Relaxed point defects in MgCd3O4 (P-43m)

Each is one defect in a periodic cell, named by the atoms that it adds and removes. Nearby atoms may have rearranged, and its site needn't be the most stable one. Unless it was free, the lattice is the bulk crystal's, which may come from another functional.

One interstitial S atom (Cd24Mg8O32S, charge +2), loosely relaxed in r2SCAN:
65
Lattice="9.8754 0 0 0 9.8754 0 0 0 9.8754" pbc="T T T"
O 3.791 4.069 1.041
O 3.843 8.587 0.986
O 6.11 1.135 1.066
O 8.776 3.753 1.128
O 1.1 6.129 1.097
O 6.15 6.078 1.096
O 8.732 8.769 1.148
O 1.991 1.52 1.994
Cd 5.239 2.805 2.092
Cd 2.287 9.048 2.284
Cd 7.445 4.946 2.439
Cd 9.698 7.288 2.439
Cd 5.025 7.364 2.447
Cd 7.385 0.035 2.469
Cd 2.457 5.058 2.462
Cd 9.836 2.605 2.615
S 3.126 1.836 3.117
O 3.602 0.449 3.666
O 8.751 1.158 3.774
O 6.079 3.836 3.78
O 1.017 4.081 3.787
O 3.805 6.143 3.804
O 8.605 6.104 3.843
O 0.98 8.583 3.836
O 6.106 8.723 3.772
Mg 9.854 0.003 4.927
Cd 7.378 2.48 4.91
Mg 4.929 4.967 4.925
Mg 9.751 5.058 4.997
Cd 2.438 7.358 5.019
Cd 7.379 7.455 5.003
Mg 4.956 9.733 4.962
Cd 2.101 2.833 5.216
O 5.974 1.171 5.977
O 1.089 1.147 6.082
O 3.787 3.842 6.082
O 8.708 3.785 6.069
O 1.091 6.069 6.149
O 6.083 6.065 6.073
O 3.771 8.704 6.105
O 8.716 8.796 6.11
Cd 7.321 0.084 7.317
Cd 2.477 0.041 7.37
Cd 4.913 2.484 7.38
Cd 9.831 2.497 7.416
Cd 2.44 4.948 7.446
Cd 7.396 4.942 7.4
Cd 5.006 7.443 7.378
Cd 9.827 7.428 7.394
O 3.843 6.1 8.615
O 8.704 1.15 8.689
O 3.776 1.155 8.75
O 6.063 3.791 8.718
O 8.737 6.075 8.734
O 1.155 8.772 8.718
O 6.113 8.791 8.707
O 1.13 3.751 8.777
Mg 9.631 9.67 9.622
Cd 2.441 7.298 9.698
Cd 7.431 2.499 9.809
Cd 2.625 2.608 9.831
Mg 4.993 5.059 9.769
Cd 7.398 7.429 9.823
Mg 4.932 9.873 9.847
Mg 9.87 4.935 9.869

One interstitial S atom (Cd24Mg8O32S, charge +4), loosely relaxed in r2SCAN:
65
Lattice="9.8754 0 0 0 9.8754 0 0 0 9.8754" pbc="T T T"
Cd 2.411 7.473 0.008
Mg 4.929 0.012 0.116
Mg 0.015 4.939 0.119
Mg 4.915 4.98 0.11
Cd 7.24 2.667 0.197
S 9.297 0.434 0.687
O 9.307 8.787 0.652
O 0.85 0.929 1.014
O 6.056 1.18 1.207
O 3.763 3.788 1.188
O 8.752 3.788 1.228
O 1.157 6.105 1.191
O 6.117 6.11 1.2
O 3.763 8.752 1.194
Cd 2.502 4.978 2.529
Cd 0.112 7.404 2.526
Cd 4.955 7.426 2.515
Cd 4.854 2.518 2.564
Cd 9.843 2.589 2.634
Cd 7.405 5.005 2.563
Cd 2.482 9.777 2.553
Cd 7.276 0.238 2.679
O 3.717 1.131 3.835
O 6.072 3.821 3.821
O 3.819 6.115 3.829
O 8.764 6.186 3.821
O 6.178 8.731 3.842
O 8.781 1.175 3.898
O 1.21 3.762 3.876
O 1.101 8.776 3.881
Mg 4.956 0.009 4.865
Mg 0.019 4.971 4.865
Mg 0 0.029 4.999
Cd 7.384 2.54 4.98
Mg 4.949 4.977 4.961
Cd 2.492 7.405 4.996
Cd 7.476 7.445 5.042
Cd 2.488 2.447 5.056
O 6.011 1.203 6.037
O 8.696 3.922 6.033
O 1.242 5.929 6.013
O 3.994 8.648 5.988
O 3.815 3.809 6.105
O 6.115 6.119 6.096
O 1.043 1.07 6.395
O 8.84 8.867 6.408
Cd 0.196 2.903 7.247
Cd 7.027 9.728 7.293
Cd 2.92 9.87 7.337
Cd 4.966 2.548 7.444
Cd 7.348 4.95 7.441
Cd 0.047 7.005 7.393
Cd 2.595 5 7.472
Cd 4.919 7.322 7.475
Mg 0.15 9.77 7.746
O 1.453 8.493 8.222
O 3.876 1.189 8.824
O 1.181 3.855 8.839
O 6.041 3.863 8.795
O 8.715 5.997 8.833
O 3.811 6.106 8.854
O 6.053 8.729 8.863
O 8.999 0.904 9.106
Cd 2.533 2.516 9.835
Cd 7.38 7.342 9.842

One interstitial S atom (Cd24Mg8O32S, charge +1, atomic moments summing to 0.8 μB), loosely relaxed in r2SCAN:
65
Lattice="9.8754 0 0 0 9.8754 0 0 0 9.8754" pbc="T T T"
Cd 2.488 7.335 0
O 6.182 1.024 1.082
O 8.781 3.743 1.127
O 3.778 4.547 1.144
O 1.086 6.085 1.143
O 6.177 6.107 1.116
O 3.826 8.684 1.118
O 8.748 8.691 1.114
O 1.095 1.024 1.153
S 3.248 3.165 1.694
Cd 7.456 4.906 2.433
Cd 0.04 2.432 2.478
Cd 4.938 7.33 2.457
Cd 9.823 7.424 2.491
Cd 2.492 9.792 2.45
Cd 7.475 9.761 2.486
Cd 5.322 2.091 2.711
Cd 2.068 5.229 2.858
O 3.792 1.026 3.842
O 8.745 1.098 3.788
O 6.12 3.765 3.776
O 8.734 6.049 3.805
O 3.786 6.077 3.846
O 1.143 8.71 3.797
O 6.074 8.692 3.777
O 0.97 3.738 3.976
Cd 2.47 2.435 4.901
Mg 4.946 4.892 4.907
Cd 7.408 7.386 4.933
Mg 0.009 9.847 4.932
Cd 7.465 2.433 4.952
Cd 2.445 7.416 4.991
Mg 4.963 9.794 4.961
Mg 9.765 4.935 5.051
O 6.105 1.099 6.037
O 3.82 3.743 6.038
O 6.094 6.022 6.038
O 1.155 1.1 6.067
O 8.66 3.777 6.148
O 1.131 6.048 6.087
O 3.821 8.689 6.064
O 8.754 8.699 6.064
Cd 9.862 2.437 7.339
Cd 5.009 7.407 7.34
Cd 2.453 9.763 7.339
Cd 4.969 2.429 7.363
Cd 2.51 4.906 7.36
Cd 7.37 4.937 7.438
Cd 0.005 7.384 7.413
Cd 7.439 9.86 7.381
O 3.851 1.028 8.639
O 3.827 6.109 8.635
O 8.784 1.105 8.708
O 1.16 3.768 8.689
O 8.766 6.02 8.72
O 1.162 8.693 8.741
O 6.117 8.71 8.695
O 6.066 3.74 8.75
Cd 2.218 2.095 9.496
Mg 5.101 5.114 9.714
Cd 7.458 2.433 9.846
Cd 7.468 7.407 9.808
Mg 4.966 9.808 9.847
Mg 0.026 4.893 9.864
Mg 9.854 9.795 9.851

One interstitial S atom (Cd24Mg8O32S, charge +3, atomic moments summing to 0.8 μB), loosely relaxed in r2SCAN:
65
Lattice="9.8754 0 0 0 9.8754 0 0 0 9.8754" pbc="T T T"
O 3.847 8.609 1.011
O 6.088 1.141 1.076
O 8.751 3.773 1.113
O 3.793 3.994 1.072
O 1.106 6.127 1.101
O 6.131 6.055 1.104
O 8.708 8.743 1.143
O 2.027 1.546 2.031
Cd 5.341 2.85 2.07
Cd 2.331 9.008 2.332
Cd 9.709 7.306 2.437
Cd 7.379 0.016 2.458
Cd 7.448 4.979 2.451
Cd 2.454 5.066 2.451
Cd 5.031 7.347 2.451
Cd 9.737 2.638 2.627
S 3.093 1.907 3.086
O 3.644 0.623 3.685
O 8.74 1.145 3.765
O 6.084 3.829 3.792
O 1.059 4.008 3.789
O 3.8 6.127 3.796
O 8.634 6.103 3.841
O 1.005 8.605 3.842
O 6.079 8.732 3.764
Mg 9.842 0.001 4.925
Cd 7.386 2.472 4.931
Mg 4.929 4.967 4.927
Mg 9.769 5.041 4.983
Cd 2.446 7.34 5.023
Cd 7.371 7.449 4.986
Mg 4.987 9.744 4.991
Cd 2.071 2.867 5.323
O 5.999 1.168 5.999
O 1.091 1.147 6.066
O 3.793 3.832 6.085
O 8.721 3.782 6.062
O 1.102 6.051 6.132
O 6.076 6.069 6.069
O 3.764 8.718 6.075
O 8.711 8.782 6.093
Cd 7.331 0.048 7.329
Cd 2.464 0.021 7.366
Cd 4.936 2.476 7.384
Cd 9.803 2.482 7.426
Cd 7.394 4.941 7.391
Cd 4.989 7.44 7.369
Cd 9.82 7.409 7.372
Cd 2.451 4.979 7.451
O 3.842 6.101 8.642
O 3.769 1.142 8.736
O 8.704 1.129 8.698
O 6.06 3.789 8.722
O 8.727 6.079 8.723
O 1.147 8.752 8.702
O 6.094 8.779 8.707
O 1.113 3.77 8.753
Mg 9.621 9.634 9.618
Cd 2.631 2.636 9.732
Cd 2.44 7.317 9.705
Cd 7.435 2.488 9.788
Mg 4.98 5.038 9.78
Cd 7.374 7.406 9.813
Mg 4.929 9.874 9.839
Mg 9.861 4.951 9.86

One interstitial Ni atom (Cd24Mg8NiO32, charge +2, atomic moments summing to 1.9 μB), loosely relaxed in r2SCAN:
65
Lattice="9.8754 0 0 0 9.8754 0 0 0 9.8754" pbc="T T T"
Cd 7.42 2.502 0.008
Mg 4.984 4.933 0.008
Mg 9.853 4.935 0.011
Cd 7.418 7.355 0.005
Mg 9.704 9.874 0.017
Ni 2.474 0.065 0.067
O 3.746 8.812 1.046
O 1.17 1.068 1.093
O 6.13 1.145 1.159
O 3.849 3.83 1.186
O 8.758 3.788 1.158
O 1.127 6.028 1.181
O 6.071 6.083 1.157
O 8.703 8.702 1.169
Cd 4.993 2.465 2.484
Cd 9.865 2.476 2.493
Cd 2.483 4.929 2.53
Cd 7.414 4.934 2.487
Cd 4.958 7.406 2.469
Cd 9.857 7.383 2.483
Cd 7.421 9.868 2.516
Cd 2.486 9.849 2.746
O 8.757 1.142 3.804
O 1.13 3.796 3.807
O 6.095 3.794 3.808
O 3.834 6.081 3.794
O 8.738 6.069 3.811
O 6.072 8.72 3.793
O 3.847 1.17 3.85
O 1.109 8.687 3.859
Cd 2.483 2.519 4.942
Cd 7.414 2.474 4.949
Mg 4.972 4.933 4.944
Cd 2.482 7.34 4.945
Cd 7.423 7.398 4.946
Mg 4.987 9.869 4.948
Mg 9.865 4.939 4.955
Mg 9.852 9.872 4.952
O 1.127 1.169 6.04
O 3.845 8.688 6.034
O 6.075 1.142 6.098
O 3.836 3.782 6.093
O 8.737 3.796 6.085
O 1.132 6.084 6.102
O 6.108 6.064 6.078
O 8.774 8.715 6.107
Cd 2.481 9.856 7.175
Cd 4.959 2.456 7.419
Cd 9.855 2.467 7.397
Cd 2.482 4.926 7.358
Cd 7.422 4.932 7.412
Cd 0.024 7.416 7.433
Cd 4.984 7.381 7.396
Cd 7.419 9.865 7.373
O 8.705 1.155 8.719
O 1.109 3.837 8.704
O 6.071 3.78 8.735
O 3.844 6.022 8.703
O 8.773 6.089 8.732
O 6.134 8.697 8.713
O 3.752 1.032 8.819
O 1.243 8.846 8.86
Cd 2.481 2.73 9.873
Cd 2.483 7.167 9.872
Mg 5.126 9.856 9.87

One interstitial Ni atom (Cd24Mg8NiO32, charge +4, atomic moments summing to 3.8 μB), relaxed in r2SCAN:
65
Lattice="9.8754 0 0 0 9.8754 0 0 0 9.8754" pbc="T T T"
Ni 2.463 0.002 0.009
Mg 5.102 0.009 0.002
Mg 9.695 0.012 0.001
Cd 7.398 2.492 0.002
Cd 2.456 2.807 0.001
Mg 4.976 4.95 0.005
Mg 9.806 4.946 0.005
Cd 7.393 7.4 0.001
O 1.286 1.037 1.034
O 3.634 8.852 1.041
O 8.731 3.776 1.149
O 6.051 6.12 1.149
O 6.088 1.169 1.161
O 3.836 3.871 1.196
O 1.076 6.023 1.196
O 8.704 8.73 1.159
Cd 7.395 0.01 2.487
Cd 4.966 2.501 2.49
Cd 9.84 2.495 2.491
Cd 2.457 4.948 2.541
Cd 7.393 4.949 2.466
Cd 4.945 7.4 2.49
Cd 9.823 7.399 2.483
Cd 2.451 0.012 2.813
O 8.73 1.155 3.771
O 1.102 3.804 3.797
O 6.092 3.817 3.809
O 3.812 6.091 3.8
O 8.703 6.081 3.798
O 6.054 8.741 3.769
O 3.84 1.204 3.864
O 1.065 8.691 3.865
Mg 4.978 0.009 4.941
Mg 9.804 0.011 4.944
Cd 2.461 2.55 4.939
Cd 7.391 2.473 4.941
Mg 9.825 4.946 4.941
Mg 4.966 4.954 4.947
Cd 2.447 7.344 4.938
Cd 7.403 7.422 4.936
O 1.08 1.204 6.01
O 3.833 8.687 6.009
O 6.051 1.154 6.113
O 3.816 3.804 6.087
O 8.697 3.806 6.074
O 1.099 6.086 6.085
O 6.104 6.085 6.078
O 8.736 8.738 6.114
Cd 2.459 0.009 7.078
Cd 2.453 4.943 7.341
Cd 7.397 0.008 7.392
Cd 4.951 2.496 7.394
Cd 9.827 2.494 7.388
Cd 7.4 4.945 7.416
Cd 4.966 7.397 7.382
Cd 9.842 7.399 7.397
O 8.705 1.169 8.718
O 6.052 3.775 8.738
O 1.071 3.869 8.686
O 3.841 6.024 8.678
O 8.734 6.117 8.736
O 6.086 8.725 8.716
O 3.632 1.037 8.847
O 1.285 8.854 8.846
Cd 2.457 7.077 9.871

One interstitial Ni atom (Cd24Mg8NiO32), loosely relaxed in r2SCAN:
65
Lattice="9.8754 0 0 0 9.8754 0 0 0 9.8754" pbc="T T T"
Mg 9.873 4.912 0.008
Mg 4.956 4.986 0.007
Ni 2.48 0.009 0.945
O 1.074 1.158 0.934
O 3.898 8.738 0.915
O 6.108 1.172 1.103
O 3.833 3.829 1.128
O 1.127 6.065 1.128
O 8.728 8.727 1.107
O 8.773 3.773 1.17
O 6.06 6.12 1.168
Cd 7.412 0.008 2.428
Cd 0.065 2.408 2.439
Cd 4.899 2.427 2.445
Cd 2.478 4.945 2.438
Cd 7.415 4.947 2.437
Cd 0.063 7.468 2.445
Cd 4.885 7.49 2.432
Cd 2.48 0 3.314
O 6.076 3.799 3.742
O 8.754 6.098 3.738
O 8.767 1.109 3.771
O 1.136 3.806 3.754
O 3.819 6.09 3.751
O 6.063 8.782 3.772
O 3.946 1.319 4.083
O 1.008 8.572 4.091
Cd 7.431 2.493 4.848
Mg 9.851 4.935 4.878
Mg 4.978 4.963 4.88
Cd 7.402 7.403 4.852
Mg 5.068 0.029 5.035
Cd 2.447 2.639 5.043
Cd 2.509 7.252 5.047
Mg 9.761 9.862 5.038
O 1.136 1.156 6.02
O 8.738 3.799 6.034
O 6.095 6.094 6.035
O 3.82 8.736 6.023
O 6.183 1.201 6.103
O 3.842 3.921 6.093
O 1.109 5.974 6.095
O 8.644 8.693 6.113
Cd 2.479 0.011 7.356
Cd 7.417 0.018 7.432
Cd 0.002 2.495 7.385
Cd 5.003 2.552 7.35
Cd 7.418 4.947 7.36
Cd 9.834 7.346 7.356
Cd 4.96 7.399 7.388
Cd 2.476 4.945 7.459
O 3.858 1.171 8.622
O 1.098 8.735 8.623
O 8.718 1.194 8.705
O 1.14 3.792 8.738
O 6.092 3.865 8.737
O 8.736 6.035 8.739
O 3.81 6.103 8.735
O 6.121 8.707 8.699
Mg 5.045 0.067 9.757
Cd 2.555 2.521 9.815
Cd 2.403 7.381 9.82
Mg 9.791 9.835 9.766
Cd 7.419 2.53 9.863
Cd 7.411 7.372 9.867

One interstitial Ni atom (Cd24Mg8NiO32, charge +1, atomic moments summing to 1.1 μB), loosely relaxed in r2SCAN:
65
Lattice="9.8754 0 0 0 9.8754 0 0 0 9.8754" pbc="T T T"
Mg 4.997 4.987 0.012
Ni 2.565 0.397 0.365
O 1.051 1.049 1.105
O 6.166 1.129 1.147
O 1.159 6.037 1.135
O 3.788 8.826 1.055
O 8.77 3.794 1.151
O 3.888 3.89 1.203
O 6.085 6.118 1.171
O 8.711 8.682 1.158
Cd 4.956 2.419 2.438
Cd 0.008 2.468 2.482
Cd 7.39 4.905 2.468
Cd 2.482 4.962 2.523
Cd 4.942 7.437 2.468
Cd 9.867 7.355 2.461
Cd 7.447 9.852 2.508
Cd 2.533 9.805 2.826
O 8.769 1.137 3.808
O 1.154 3.785 3.797
O 6.065 3.766 3.784
O 8.727 6.04 3.785
O 3.832 6.1 3.806
O 6.066 8.743 3.806
O 3.875 1.18 3.897
O 1.098 8.655 3.855
Cd 7.393 2.453 4.921
Mg 4.956 4.915 4.928
Mg 9.854 4.904 4.924
Cd 7.401 7.37 4.913
Cd 2.477 2.502 4.974
Cd 2.482 7.348 4.99
Mg 4.989 9.872 4.997
Mg 9.86 9.853 4.955
O 1.157 1.116 6.055
O 6.083 1.153 6.128
O 3.828 3.79 6.108
O 8.732 3.763 6.062
O 1.109 6.044 6.057
O 6.085 6.049 6.067
O 3.816 8.714 6.069
O 8.733 8.696 6.055
Cd 9.869 2.438 7.378
Cd 4.945 2.458 7.444
Cd 7.404 4.896 7.383
Cd 2.484 4.982 7.357
Cd 4.965 7.378 7.394
Cd 9.862 7.377 7.391
Cd 2.461 9.833 7.353
Cd 7.437 9.849 7.367
O 8.717 1.136 8.708
O 1.099 3.846 8.667
O 8.734 6.037 8.708
O 3.816 6.054 8.733
O 1.127 8.719 8.744
O 6.147 8.68 8.696
O 3.802 1.032 8.822
O 6.068 3.792 8.758
Cd 2.547 2.843 9.814
Mg 9.747 9.803 9.831
Cd 7.446 2.491 9.869
Mg 9.86 4.943 9.869
Cd 2.465 7.34 9.858
Cd 7.438 7.35 9.86
Mg 5.141 9.841 9.858

One interstitial Ni atom (Cd24Mg8NiO32, charge +3, atomic moments summing to 2.8 μB), relaxed in r2SCAN:
65
Lattice="9.8754 0 0 0 9.8754 0 0 0 9.8754" pbc="T T T"
Cd 7.422 2.482 0.011
Cd 2.479 2.799 0.004
Mg 5.005 4.934 0.013
Mg 9.831 4.935 0.011
Cd 2.485 7.071 0.004
Cd 7.416 7.385 0.011
Ni 2.481 9.874 0.012
Mg 5.127 9.871 0.011
Mg 9.708 9.871 0.009
O 1.302 1.02 1.039
O 3.657 8.842 1.041
O 6.111 1.152 1.167
O 3.862 3.85 1.198
O 8.764 3.764 1.156
O 1.104 6.013 1.195
O 6.078 6.102 1.156
O 8.73 8.711 1.168
Cd 4.994 2.48 2.498
Cd 9.866 2.486 2.5
Cd 2.482 4.93 2.546
Cd 7.418 4.928 2.481
Cd 4.984 7.382 2.503
Cd 9.848 7.379 2.497
Cd 7.422 9.871 2.496
Cd 2.481 9.863 2.816
O 8.762 1.142 3.778
O 1.125 3.794 3.806
O 6.105 3.798 3.813
O 3.835 6.079 3.8
O 8.727 6.065 3.812
O 6.08 8.729 3.78
O 3.863 1.181 3.871
O 1.095 8.682 3.874
Cd 2.482 2.533 4.943
Cd 7.417 2.467 4.944
Mg 4.981 4.935 4.947
Cd 2.479 7.33 4.947
Cd 7.421 7.399 4.945
Mg 9.83 9.873 4.949
Mg 9.853 4.934 4.951
Mg 5.007 9.871 4.951
O 1.104 1.183 6.024
O 3.865 8.677 6.023
O 6.077 1.141 6.117
O 3.835 3.788 6.092
O 8.726 3.796 6.083
O 1.123 6.079 6.096
O 6.115 6.065 6.08
O 8.759 8.726 6.118
Cd 2.484 9.866 7.082
Cd 2.478 4.93 7.347
Cd 4.981 2.489 7.396
Cd 9.848 2.481 7.393
Cd 7.42 4.93 7.416
Cd 4.997 7.377 7.394
Cd 9.858 7.384 7.398
Cd 7.416 9.87 7.398
O 8.729 1.153 8.725
O 6.078 3.765 8.745
O 1.094 3.856 8.697
O 3.864 6.008 8.693
O 8.759 6.104 8.742
O 6.105 8.712 8.727
O 3.658 1.024 8.855
O 1.303 8.844 8.856

One interstitial N atom (Cd24Mg8NO32, charge -3), loosely relaxed in r2SCAN:
65
Lattice="9.8754 0 0 0 9.8754 0 0 0 9.8754" pbc="T T T"
Cd 2.392 2.44 0.003
Cd 2.52 7.425 0.047
Cd 7.129 7.476 0.005
Mg 9.799 9.869 0.017
N 3.743 8.969 0.92
O 6.09 1.39 1.033
O 1.085 1.103 1.148
O 3.699 3.832 1.114
O 1.069 6.14 1.112
O 8.561 8.787 1.107
O 8.819 3.809 1.157
O 6.109 5.895 1.171
O 5.157 8.631 1.266
Cd 7.132 0.014 2.418
Cd 4.869 2.531 2.447
Cd 2.355 4.968 2.436
Cd 9.785 7.505 2.395
Cd 9.844 2.399 2.496
Cd 7.487 4.873 2.515
Cd 2.53 9.848 2.466
Cd 5.154 7.115 2.769
O 8.623 1.088 3.76
O 3.824 1.173 3.827
O 1.085 3.791 3.799
O 6.011 3.851 3.803
O 8.774 6.113 3.793
O 1.078 8.786 3.754
O 3.667 6.036 3.857
O 6.11 8.715 3.987
Mg 9.835 0.026 4.891
Cd 2.436 2.463 4.921
Cd 7.39 2.513 4.885
Mg -0.001 4.961 4.934
Cd 2.359 7.458 4.931
Mg 4.912 0.016 4.98
Mg 4.86 4.93 4.96
Cd 7.481 7.384 5.033
O 1.086 1.148 6.05
O 6.062 1.202 6.034
O 6.006 6.089 6.045
O 3.71 3.832 6.066
O 8.706 3.847 6.052
O 1.086 6.097 6.104
O 8.818 8.742 6.084
O 3.702 8.781 6.062
Cd 7.489 0.107 7.292
Cd 4.94 2.553 7.332
Cd 0.003 2.526 7.373
Cd 2.437 4.979 7.435
Cd 7.383 5.008 7.383
Cd 4.873 7.452 7.371
Cd 2.396 0.023 7.454
Cd 9.835 7.396 7.491
O 6.092 8.87 8.504
O 3.771 1.27 8.626
O 8.767 1.183 8.714
O 1.09 3.848 8.747
O 6.06 3.847 8.687
O 3.827 6.067 8.724
O 8.62 6.13 8.804
O 1.085 8.741 8.778
Mg 5.043 0.19 9.706
Cd 7.487 2.604 9.797
Mg 4.911 4.903 9.872
Mg 9.832 4.998 9.867

One interstitial N atom (Cd24Mg8NO32, charge -1), loosely relaxed in r2SCAN:
65
Lattice="9.8754 0 0 0 9.8754 0 0 0 9.8754" pbc="T T T"
Mg 4.904 4.946 0.001
Cd 2.394 7.408 0.058
N 3.618 9.011 0.901
O 1.073 1.15 1.11
O 6.092 1.312 1.059
O 3.732 3.824 1.115
O 8.764 3.791 1.118
O 6.133 5.969 1.144
O 1.034 6.078 1.132
O 8.62 8.773 1.101
O 4.869 8.612 1.28
Cd 7.242 0.018 2.42
Cd 4.871 2.494 2.442
Cd 2.374 4.936 2.432
Cd 9.772 7.452 2.417
Cd 2.375 0.003 2.489
Cd 9.839 2.44 2.468
Cd 7.466 4.856 2.486
Cd 5.193 7.091 2.781
O 3.774 1.131 3.776
O 8.659 1.116 3.76
O 1.089 3.783 3.793
O 6.009 3.836 3.786
O 3.68 6.021 3.84
O 8.732 6.078 3.795
O 1.039 8.737 3.788
O 6.126 8.723 3.913
Mg 4.908 0.002 4.932
Mg 9.816 0.02 4.918
Cd 2.439 2.456 4.917
Cd 7.384 2.502 4.881
Mg 9.863 4.941 4.932
Cd 2.378 7.432 4.926
Mg 4.864 4.918 4.957
Cd 7.463 7.383 5.018
O 1.1 1.136 6.045
O 6.045 1.188 6.012
O 6.002 6.091 6.046
O 3.731 8.754 6.038
O 3.712 3.819 6.058
O 8.699 3.818 6.051
O 1.095 6.076 6.087
O 8.765 8.743 6.09
Cd 7.425 0.079 7.304
Cd 4.954 2.558 7.323
Cd 2.435 0.01 7.421
Cd 0.002 2.498 7.367
Cd 2.447 4.97 7.429
Cd 7.385 4.993 7.365
Cd 4.858 7.431 7.385
Cd 9.867 7.409 7.439
O 3.799 1.256 8.61
O 6.08 8.817 8.571
O 8.717 1.182 8.689
O 1.1 3.821 8.725
O 6.043 3.874 8.688
O 8.667 6.111 8.741
O 1.084 8.766 8.74
O 3.764 6.111 8.765
Mg 5.036 0.181 9.704
Cd 2.434 2.448 9.848
Cd 7.426 2.572 9.784
Mg 9.822 4.954 9.839
Cd 7.257 7.452 9.838
Mg 9.797 0.02 9.855

One interstitial N atom (Cd24Mg8NO32, charge +3), loosely relaxed in r2SCAN:
65
Lattice="9.8754 0 0 0 9.8754 0 0 0 9.8754" pbc="T T T"
Cd 7.429 2.846 0.009
Mg 4.789 4.969 0.009
Mg 6.713 9.863 0.023
Cd 2.301 2.522 0.121
N 3.78 9.433 0.41
O 4.876 9 0.879
O 0.982 1.117 1.085
O 3.7 3.769 1.123
O 8.326 8.839 1.059
O 8.81 3.951 1.204
O 5.998 5.986 1.168
O 1.065 6.187 1.169
O 6.436 1.395 1.321
Cd 4.916 2.47 2.436
Cd 9.655 7.488 2.411
Cd 2.27 0.136 2.504
Cd 9.806 2.522 2.494
Cd 2.385 4.984 2.468
Cd 7.369 4.904 2.555
Cd 5.084 7.302 2.597
Cd 7.406 0.072 2.814
O 3.706 1.13 3.72
O 1.066 8.734 3.707
O 1.118 3.813 3.796
O 5.951 3.834 3.82
O 3.716 6.136 3.761
O 8.71 6.093 3.803
O 8.806 1.237 3.931
O 5.994 8.735 3.909
Mg 0.06 0.028 4.94
Mg 4.793 0.021 4.934
Cd 2.402 2.48 4.946
Cd 7.369 2.581 4.888
Mg 4.805 4.977 4.923
Mg 9.867 4.953 4.945
Cd 2.388 7.435 4.909
Cd 7.363 7.342 4.985
O 8.806 8.692 5.937
O 5.96 1.2 5.988
O 3.702 3.818 6.08
O 8.717 3.804 6.092
O 1.124 6.104 6.079
O 5.958 6.072 6.067
O 3.704 8.777 6.127
O 1.101 1.179 6.168
Cd 7.43 0.014 7.045
Cd 5.099 2.677 7.226
Cd 7.369 5 7.322
Cd 2.4 4.95 7.414
Cd 9.797 7.399 7.365
Cd 4.915 7.456 7.423
Cd 2.305 9.77 7.384
Cd 9.704 2.423 7.471
O 6.451 8.561 8.491
O 1.095 3.734 8.715
O 5.956 3.913 8.708
O 8.808 5.963 8.658
O 8.343 1.091 8.807
O 3.703 6.174 8.765
O 0.969 8.803 8.771
O 3.882 0.453 9.4
Cd 7.41 7.076 9.829
Cd 2.262 7.391 9.759
Mg 9.655 0.023 9.87
Mg 0.059 4.958 9.871

One interstitial N atom (Cd24Mg8NO32, charge -2, atomic moments summing to 1 μB), relaxed in r2SCAN:
65
Lattice="9.8754 0 0 0 9.8754 0 0 0 9.8754" pbc="T T T"
Cd 2.409 2.474 0.004
Mg 4.867 0.129 0.088
O 0.928 1.125 1.095
O 8.753 3.842 1.138
O 3.826 3.907 1.117
O 1.136 6.064 1.131
O 6.102 6.073 1.127
O 8.738 8.67 1.115
O 6.281 1.159 1.164
O 3.787 8.614 1.151
N 3.644 1.258 1.292
Cd 2.395 0.03 2.528
Cd 4.951 2.473 2.513
Cd 9.868 2.48 2.471
Cd 2.48 4.926 2.461
Cd 7.408 4.939 2.464
Cd 0.012 7.388 2.46
Cd 4.96 7.388 2.48
Cd 7.474 9.839 2.49
O 8.757 1.14 3.827
O 1.139 3.807 3.801
O 6.083 3.808 3.807
O 3.807 6.066 3.804
O 8.75 6.063 3.799
O 1.122 8.726 3.815
O 6.106 8.719 3.814
O 3.845 1.126 3.984
Cd 2.471 2.477 4.938
Cd 7.418 2.467 4.933
Mg 0.01 4.933 4.931
Mg 4.945 4.951 4.939
Cd 2.479 7.392 4.928
Cd 7.422 7.385 4.94
Mg 4.987 9.834 4.99
Mg 9.864 9.868 4.952
O 1.119 1.137 6.057
O 6.13 1.126 6.081
O 3.801 3.835 6.06
O 8.75 3.805 6.065
O 1.142 6.064 6.065
O 6.08 6.08 6.082
O 3.823 8.679 6.075
O 8.733 8.723 6.081
Cd 0.009 2.466 7.393
Cd 4.963 2.493 7.354
Cd 2.476 4.935 7.405
Cd 7.421 4.939 7.393
Cd 0 7.386 7.391
Cd 4.967 7.423 7.444
Cd 2.454 9.843 7.351
Cd 7.379 9.834 7.428
O 3.776 1.161 8.559
O 8.731 1.122 8.673
O 1.129 3.808 8.732
O 6.098 3.807 8.718
O 3.814 6.07 8.711
O 8.731 6.081 8.733
O 1.126 8.719 8.71
O 6.011 8.801 8.798
Cd 7.47 2.495 9.846
Mg 4.968 4.958 9.848
Cd 7.366 7.423 9.843
Mg 9.814 9.83 9.823
Mg -0.001 4.954 9.869
Cd 2.46 7.387 9.853
